Relaxed point defects in Sr3SiO (Pnma)

Each is one defect in a periodic cell, named by the atoms that it adds and removes. Nearby atoms may have rearranged, and its site needn't be the most stable one. Unless it was free, the lattice is the bulk crystal's, which may come from another functional.

Sb in place of one Si atom (O12SbSi11Sr36, charge +1), relaxed in r2SCAN+rVV10:
60
Lattice="-7.0991 0 7.1025 -7.0991 10.0459 0 -7.0991 -10.0459 -7.1025" pbc="T T T"
Sr -12.222 -4.729 -5.546
Sr -12.282 -0.298 -5.481
Sr -8.705 -4.719 -5.169
Sr -15.815 -0.313 -5.176
Sr -10.594 -7.53 -3.952
Sr -10.579 2.512 -3.79
O -10.651 -5.016 -3.558
Si -14.074 -2.494 -3.571
Si -6.982 -2.527 -3.571
O -10.646 0.001 -3.55
Si -7.221 -7.533 -3.519
O -10.647 5.023 -3.546
Sr -10.707 -2.501 -3.168
Sr -12.642 -5.251 -2.001
Sr -12.586 0.272 -1.95
Sr -5.507 0.305 -1.982
Sr -12.598 4.753 -1.955
Sr -8.989 -5.201 -1.66
Sr -16.079 0.179 -1.673
Sr -9.034 0.242 -1.576
Sr -9.055 4.767 -1.566
Sr -14.235 -2.517 -0.376
Sr -7.111 -2.502 -0.368
Sr -7.141 7.532 -0.412
Si -10.767 2.5 -0.064
Sb -10.743 -7.535 -0.025
O -14.193 -5.029 -0.004
Si -17.622 -2.479 0.024
Si -10.525 -2.538 0.03
O -14.194 -0.005 -0.004
O -7.087 0.002 0.001
Si -3.665 2.519 -0.038
O -14.194 5.022 -0.002
O -7.089 5.025 -0.003
Si -10.518 7.53 0.033
Sr -14.242 -7.534 0.381
Sr -14.105 2.508 0.372
Sr -7.051 2.512 0.404
Sr -12.264 -4.724 1.624
Sr -12.236 -0.299 1.589
Sr -5.128 -0.271 1.571
Sr -12.223 5.298 1.577
Sr -8.677 -4.737 1.967
Sr -15.788 -0.286 1.961
Sr -8.682 -0.298 1.967
Sr -8.668 5.328 1.969
Sr -10.575 2.513 3.13
O -10.647 -0.001 3.541
O -3.547 0 3.545
O -10.646 5.018 3.54
Si -14.058 7.533 3.507
Si -14.347 2.505 3.562
Si -7.214 2.517 3.598
Sr -10.731 7.517 3.931
Sr -10.697 -2.511 3.952
Sr -5.533 0.235 5.101
Sr -12.62 4.708 5.118
Sr -9.065 0.283 5.498
Sr -9.074 4.753 5.503
O -7.096 0.005 7.092

Sb in place of one Si atom (O12SbSi11Sr36, charge +1), relaxed in HSE06:
60
Lattice="-7.0991 0 7.1025 -7.0991 10.0459 0 -7.0991 -10.0459 -7.1025" pbc="T T T"
Sr -12.218 -4.725 -5.551
Sr -12.278 -0.307 -5.486
Sr -8.698 -4.718 -5.162
Sr -15.811 -0.316 -5.171
Sr -10.593 -7.529 -3.964
Sr -10.578 2.513 -3.801
O -10.651 -5.018 -3.559
Si -14.066 -2.49 -3.574
Si -6.976 -2.53 -3.574
O -10.645 0.003 -3.552
Si -7.229 -7.535 -3.515
O -10.646 5.022 -3.548
Sr -10.704 -2.502 -3.163
Sr -12.646 -5.255 -2.006
Sr -12.587 0.277 -1.953
Sr -5.51 0.308 -1.987
Sr -12.604 4.749 -1.961
Sr -8.998 -5.211 -1.652
Sr -16.086 0.192 -1.667
Sr -9.039 0.251 -1.572
Sr -9.06 4.759 -1.559
Sr -14.242 -2.518 -0.382
Sr -7.116 -2.501 -0.374
Sr -7.148 7.533 -0.418
Si -10.771 2.502 -0.066
Sb -10.746 -7.536 -0.027
O -14.195 -5.031 -0.005
Si -17.616 -2.474 0.029
Si -10.517 -2.543 0.033
O -14.194 -0.004 -0.003
O -7.09 0.002 -0.001
Si -3.668 2.517 -0.04
O -14.194 5.021 -0.004
O -7.089 5.027 -0.002
Si -10.512 7.53 0.034
Sr -14.24 -7.535 0.385
Sr -14.101 2.508 0.377
Sr -7.045 2.513 0.411
Sr -12.259 -4.716 1.617
Sr -12.23 -0.306 1.586
Sr -5.128 -0.279 1.566
Sr -12.217 5.308 1.572
Sr -8.668 -4.733 1.974
Sr -15.782 -0.29 1.969
Sr -8.68 -0.304 1.971
Sr -8.661 5.332 1.976
Sr -10.572 2.511 3.122
O -10.647 -0.002 3.542
O -3.548 0 3.545
O -10.646 5.017 3.541
Si -14.053 7.533 3.505
Si -14.355 2.506 3.562
Si -7.22 2.516 3.606
Sr -10.731 7.516 3.937
Sr -10.698 -2.511 3.957
Sr -5.535 0.24 5.098
Sr -12.628 4.706 5.112
Sr -9.069 0.29 5.504
Sr -9.081 4.745 5.509
O -7.095 0.007 7.093

Sb in place of one Si atom (O12SbSi11Sr36, atomic moments summing to 0.2 μB), relaxed in HSE06:
60
Lattice="-7.0991 0 7.1025 -7.0991 10.0459 0 -7.0991 -10.0459 -7.1025" pbc="T T T"
Sr -12.23 -4.744 -5.537
Sr -12.284 -0.29 -5.48
Sr -8.713 -4.704 -5.191
Sr -15.821 -0.317 -5.191
Sr -10.565 -7.526 -3.958
Sr -10.563 2.515 -3.805
O -10.644 -5.015 -3.562
Si -14.072 -2.489 -3.58
Si -6.984 -2.524 -3.579
O -10.641 0.004 -3.558
Si -7.21 -7.528 -3.524
Sr -10.716 -2.499 -3.178
Sr -12.625 -5.264 -1.992
Sr -5.49 0.323 -1.973
Sr -12.569 0.289 -1.945
Sr -12.579 4.739 -1.945
Sr -8.973 -5.186 -1.677
Sr -16.072 0.175 -1.683
Sr -9.022 0.237 -1.593
Sr -9.038 4.776 -1.588
Sr -14.202 -2.515 -0.383
Sr -7.077 -2.498 -0.375
Sr -7.109 7.536 -0.419
Si -10.75 2.507 -0.074
Sb -10.727 -7.527 -0.038
O -14.189 -5.026 -0.009
O -7.091 -5.021 -0.009
Si -17.628 -2.477 0.025
Si -10.53 -2.538 0.024
O -14.19 -0.002 -0.009
O -7.086 0.004 -0.006
Si -3.646 2.524 -0.046
O -7.086 5.03 -0.008
Si -10.525 7.529 0.031
Sr -14.254 -7.531 0.375
Sr -14.124 2.51 0.36
Sr -7.077 2.514 0.394
Sr -12.269 -4.73 1.628
Sr -12.238 -0.285 1.592
Sr -5.133 -0.254 1.571
Sr -12.231 5.291 1.585
Sr -8.682 -4.722 1.948
Sr -15.792 -0.293 1.948
Sr -8.675 5.342 1.95
Sr -8.69 -0.307 1.951
Sr -10.554 2.515 3.126
O -10.643 -5.02 3.547
O -10.643 0.001 3.536
O -3.543 0.004 3.541
O -10.641 5.021 3.537
Si -14.062 7.536 3.5
Si -14.333 2.509 3.552
Si -7.201 2.519 3.589
Sr -10.707 -2.508 3.943
Sr -10.743 7.519 3.92
Sr -5.519 0.253 5.105
Sr -12.604 4.695 5.128
Sr -9.051 0.279 5.486
Sr -9.057 4.763 5.484
O -7.09 0.008 7.088
